Relaxed structures from a DFT study of Al substituting for Co at the Σ5 (310)[001] symmetric tilt grain boundary in fluorite CoSi2

They can include metastable forms and reference structures, such as a clean host or a free molecule. Learned potentials proposed many of the starting structures, and made any amorphous part.

A bicrystal and its third vector (1 Al, 57 Co and 116 Si atoms), relaxed in r2SCAN:
174
Lattice="10.6311 0 -0.0019 0 8.4046 -0.0061 -0.0044 -0.0181 24.8545" pbc="T T T"
Co 2.727 0.779 0.028
Si 3.656 7.066 0.006
Co 8.013 0.845 0.066
Si 0.061 6.959 0.961
Si 1.293 2.664 1.146
Si 9.299 2.701 1.141
Si 6.721 2.5 1.176
Si 3.934 2.685 1.155
Co 5.47 6.503 1.217
Co 7.834 4.399 1.836
Si 4.04 0.04 1.967
Si 6.635 0.027 1.98
Si 9.235 0.229 1.964
Si 1.42 0.253 1.953
Co 2.624 4.317 1.971
Co 5.313 1.77 2.718
Co 10.604 1.847 2.802
Si 1.353 5.988 2.819
Si 9.262 5.994 2.784
Si 3.969 5.963 2.871
Si 6.681 6.002 3.003
Si 9.238 3.524 3.614
Co 2.654 7.712 3.627
Si 1.333 3.504 3.663
Si 3.982 3.467 3.666
Si 6.611 3.478 3.653
Co 8.002 7.718 3.672
Co 10.598 5.184 4.448
Si 1.314 0.98 4.489
Si 3.992 0.979 4.492
Si 6.625 0.971 4.494
Si 9.307 0.999 4.51
Co 5.3 5.146 4.549
Co 2.657 2.644 5.341
Co 7.947 2.66 5.318
Si 1.319 6.862 5.321
Si 3.976 6.861 5.334
Si 6.634 6.869 5.37
Si 9.302 6.866 5.35
Si 1.321 4.353 6.143
Co 5.305 0.148 6.192
Co 10.627 0.14 6.174
Si 3.961 4.328 6.204
Si 6.643 4.338 6.209
Si 9.279 4.35 6.153
Si 1.319 1.821 7.023
Si 9.283 1.823 7.019
Co 2.646 6.03 7.023
Co 7.967 6.034 7.035
Si 3.976 1.822 7.053
Si 6.637 1.829 7.052
Co 10.621 3.524 7.822
Si 1.321 7.715 7.843
Co 5.306 3.532 7.896
Si 3.988 7.691 7.864
Si 6.621 7.697 7.876
Si 9.288 7.731 7.855
Co 2.631 0.949 8.748
Si 1.296 5.219 8.672
Si 3.928 5.17 8.714
Si 6.682 5.171 8.72
Si 9.329 5.227 8.67
Co 7.965 0.965 8.759
Si 1.304 2.666 9.488
Si 3.939 2.694 9.511
Si 9.299 2.675 9.493
Si 6.658 2.716 9.555
Co 5.302 6.823 9.637
Co 10.627 6.98 9.56
Si 3.984 0.128 10.349
Si 6.598 0.149 10.349
Co 2.525 4.331 10.439
Co 8.104 4.365 10.419
Si 1.3 0.244 10.519
Si 9.309 0.252 10.524
Si 1.376 6.182 11.13
Si 9.246 6.203 11.139
Co 5.252 1.905 11.206
Si 3.91 6.022 11.184
Si 6.733 6.066 11.186
Co 10.621 2.035 11.285
Co 10.627 4.612 11.967
Si 3.959 3.656 12.176
Al 6.542 3.702 12.228
Si 3.457 1.174 12.437
Si 7.085 1.215 12.438
Si 1.692 3.052 12.441
Si 8.905 3.077 12.421
Co 2.638 7.488 12.524
Co 7.985 7.559 12.516
Si 10.606 1.338 13.374
Si 1.313 5.654 13.574
Si 9.326 5.673 13.574
Si 3.937 5.842 13.607
Si 6.728 5.878 13.622
Co 5.268 1.811 13.681
Co 2.776 3.998 14.292
Co 7.901 4.038 14.343
Si 1.398 8.095 14.417
Si 9.222 8.099 14.433
Si 3.997 8.332 14.442
Si 6.607 8.349 14.443
Si 1.371 2.368 15.202
Si 9.251 2.374 15.215
Co 0.004 6.487 15.249
Co 5.311 6.611 15.178
Si 3.961 2.363 15.421
Si 6.652 2.388 15.383
Co 2.617 0.646 16.104
Co 7.99 0.657 16.103
Si 1.393 4.838 16.062
Si 4.01 4.89 16.1
Si 6.618 4.893 16.11
Si 9.25 4.851 16.082
Co 0.006 3.179 16.841
Si 1.315 7.362 16.947
Si 9.313 7.372 16.949
Co 5.308 3.218 17.022
Si 3.993 7.396 16.957
Si 6.628 7.399 16.955
Si 1.314 1.505 17.776
Si 3.975 1.495 17.808
Si 6.644 1.507 17.803
Si 9.312 1.512 17.776
Co 2.675 5.704 17.767
Co 7.952 5.713 17.774
Si 1.322 4.009 18.578
Si 9.298 4.007 18.562
Co 0.004 8.226 18.617
Co 5.313 8.227 18.647
Si 3.971 4.04 18.672
Si 6.643 4.051 18.666
Co 2.641 2.333 19.466
Co 7.974 2.351 19.47
Si 1.34 6.538 19.46
Si 3.979 6.544 19.509
Si 9.294 6.545 19.454
Si 6.652 6.555 19.501
Co 10.607 4.834 20.246
Si 1.348 0.629 20.293
Si 3.996 0.68 20.337
Si 6.634 0.681 20.327
Si 9.296 0.661 20.264
Co 5.304 4.861 20.375
Si 1.268 3.124 21.103
Si 9.324 3.139 21.13
Si 3.913 3.206 21.15
Si 6.683 3.207 21.157
Co 2.664 7.399 21.214
Co 8.019 7.427 21.197
Si 1.307 5.703 21.882
Si 6.727 5.671 21.939
Si 9.325 5.683 21.946
Co 10.621 1.331 22.002
Co 5.305 1.588 22.076
Si 3.947 5.62 22.098
Co 2.443 4.003 22.819
Si 4.02 8.276 22.824
Si 6.646 8.279 22.793
Co 8.069 4.02 22.894
Si 1.345 8.082 23.011
Si 9.343 8.068 23.017
Si 9.239 2.147 23.55
Si 1.398 2.132 23.558
Si 6.721 2.314 23.623
Si 3.925 2.5 23.63
Co 5.44 6.523 23.581
Co 0.069 6.248 23.738
Co 10.599 3.695 24.4
Si 6.368 4.598 24.667
Co 4.03 4.751 24.687
Si 1.788 5.109 24.837
Si 8.863 5.266 24.789
Si 7.239 7.111 24.831

A bicrystal and its third vector (58 Co and 116 Si atoms), relaxed in r2SCAN:
174
Lattice="10.6311 0 0 0 8.4046 0 0 0 24.8245" pbc="T T T"
Co 2.727 0.781 0.03
Si 3.657 7.068 0.006
Co 8.019 0.844 0.065
Si 0.064 6.963 0.958
Si 1.298 2.666 1.147
Si 9.301 2.703 1.143
Si 6.722 2.5 1.174
Si 3.937 2.686 1.154
Co 5.469 6.503 1.216
Co 7.835 4.402 1.833
Si 4.041 0.042 1.97
Si 6.636 0.029 1.98
Si 9.237 0.233 1.965
Si 1.423 0.255 1.956
Co 2.63 4.322 1.967
Co 5.315 1.774 2.72
Co 10.608 1.85 2.805
Si 1.361 5.993 2.816
Si 9.26 5.998 2.778
Si 3.977 5.965 2.876
Si 6.678 6.003 3.005
Si 9.235 3.528 3.614
Co 2.656 7.716 3.634
Si 1.344 3.506 3.662
Si 3.985 3.471 3.667
Si 6.615 3.481 3.654
Co 8.003 7.723 3.67
Co 10.599 5.188 4.438
Si 1.317 0.985 4.493
Si 4.001 0.979 4.493
Si 6.623 0.973 4.5
Si 9.306 1.004 4.509
Co 5.305 5.146 4.561
Co 2.666 2.645 5.341
Co 7.945 2.662 5.319
Si 1.32 6.86 5.321
Si 3.981 6.86 5.338
Si 9.303 6.869 5.343
Si 6.638 6.872 5.372
Si 1.329 4.359 6.128
Si 9.286 4.353 6.15
Co 5.305 0.145 6.199
Co 10.625 0.142 6.172
Si 3.976 4.317 6.214
Si 6.643 4.332 6.22
Si 1.324 1.823 7.017
Si 9.284 1.83 7.015
Co 2.654 6.023 7.021
Co 7.973 6.038 7.027
Si 3.97 1.813 7.06
Si 6.64 1.825 7.062
Co 0.013 3.535 7.81
Si 1.328 7.705 7.818
Si 9.273 7.74 7.848
Co 5.316 3.511 7.926
Si 3.988 7.691 7.879
Si 6.62 7.693 7.894
Si 1.301 5.233 8.681
Si 3.936 5.163 8.71
Si 6.705 5.163 8.707
Si 9.352 5.247 8.661
Co 2.601 0.94 8.756
Co 7.958 0.969 8.769
Si 9.311 2.664 9.442
Si 1.298 2.683 9.508
Si 3.896 2.698 9.494
Co 5.314 6.782 9.632
Co 0.001 7.043 9.556
Si 6.67 2.748 9.651
Si 3.974 0.09 10.349
Si 6.601 0.094 10.379
Co 2.553 4.351 10.448
Co 8.175 4.367 10.374
Si 1.28 0.299 10.58
Si 9.275 0.286 10.57
Co 5.181 1.844 11.138
Si 1.377 6.219 11.105
Si 9.228 6.234 11.114
Si 6.695 5.871 11.187
Si 3.898 6.057 11.179
Co 10.552 2.117 11.295
Co 0.022 4.669 11.966
Co 6.589 3.617 12.236
Si 4.252 3.769 12.219
Si 1.76 3.101 12.341
Si 3.384 1.257 12.39
Si 6.974 1.337 12.418
Si 8.831 3.255 12.388
Co 7.904 7.624 12.442
Co 2.612 7.561 12.477
Si 10.568 1.441 13.371
Co 5.162 1.901 13.628
Si 1.33 5.702 13.555
Si 6.694 5.718 13.566
Si 9.333 5.739 13.559
Si 3.909 5.905 13.587
Co 2.796 4.003 14.245
Co 8.001 4.083 14.379
Si 9.208 8.149 14.368
Si 1.394 8.171 14.377
Si 3.996 8.376 14.392
Si 6.59 8.362 14.382
Co 5.316 6.631 15.132
Si 1.371 2.407 15.19
Si 9.27 2.412 15.229
Co 0.023 6.555 15.217
Si 6.654 2.439 15.288
Si 3.953 2.401 15.418
Co 7.975 0.689 16.046
Si 1.396 4.876 16.026
Co 2.628 0.681 16.082
Si 4.016 4.924 16.066
Si 6.646 4.934 16.079
Si 9.287 4.899 16.074
Co 0.032 3.217 16.85
Si 1.325 7.401 16.921
Si 4.008 7.432 16.913
Si 6.631 7.426 16.906
Si 9.314 7.42 16.905
Co 5.326 3.259 16.973
Si 9.311 1.545 17.734
Co 2.686 5.742 17.731
Si 1.328 1.535 17.755
Si 3.993 1.532 17.784
Si 6.65 1.545 17.75
Co 7.965 5.76 17.753
Si 9.303 4.045 18.54
Si 1.345 4.051 18.562
Si 3.988 4.073 18.632
Si 6.656 4.087 18.626
Co 0.006 8.263 18.585
Co 5.326 8.26 18.611
Co 2.658 2.367 19.439
Co 7.977 2.382 19.433
Si 1.347 6.574 19.428
Si 9.307 6.581 19.429
Si 3.991 6.58 19.474
Si 6.661 6.592 19.472
Si 9.303 0.7 20.23
Co 10.618 4.87 20.222
Si 1.358 0.665 20.26
Si 4.011 0.712 20.306
Si 6.643 0.714 20.291
Co 5.315 4.894 20.338
Si 1.279 3.157 21.073
Si 3.926 3.242 21.119
Si 6.696 3.242 21.123
Si 9.33 3.172 21.094
Co 2.673 7.435 21.181
Co 8.03 7.465 21.168
Si 1.32 5.74 21.854
Si 6.735 5.707 21.906
Si 9.333 5.722 21.92
Co 10.63 1.362 21.968
Co 5.317 1.622 22.044
Si 3.961 5.656 22.064
Co 2.456 4.037 22.786
Si 4.03 8.311 22.791
Si 6.657 8.314 22.761
Co 8.079 4.054 22.861
Si 1.356 8.119 22.982
Si 9.351 8.105 22.992
Si 1.403 2.171 23.526
Si 9.254 2.186 23.518
Si 6.733 2.348 23.591
Si 3.936 2.533 23.599
Co 5.45 6.561 23.55
Co 0.079 6.287 23.707
Co 10.609 3.735 24.379
Si 6.379 4.636 24.632
Co 4.042 4.788 24.649
Si 1.8 5.149 24.8
Si 8.871 5.304 24.754
Si 7.247 7.147 24.802
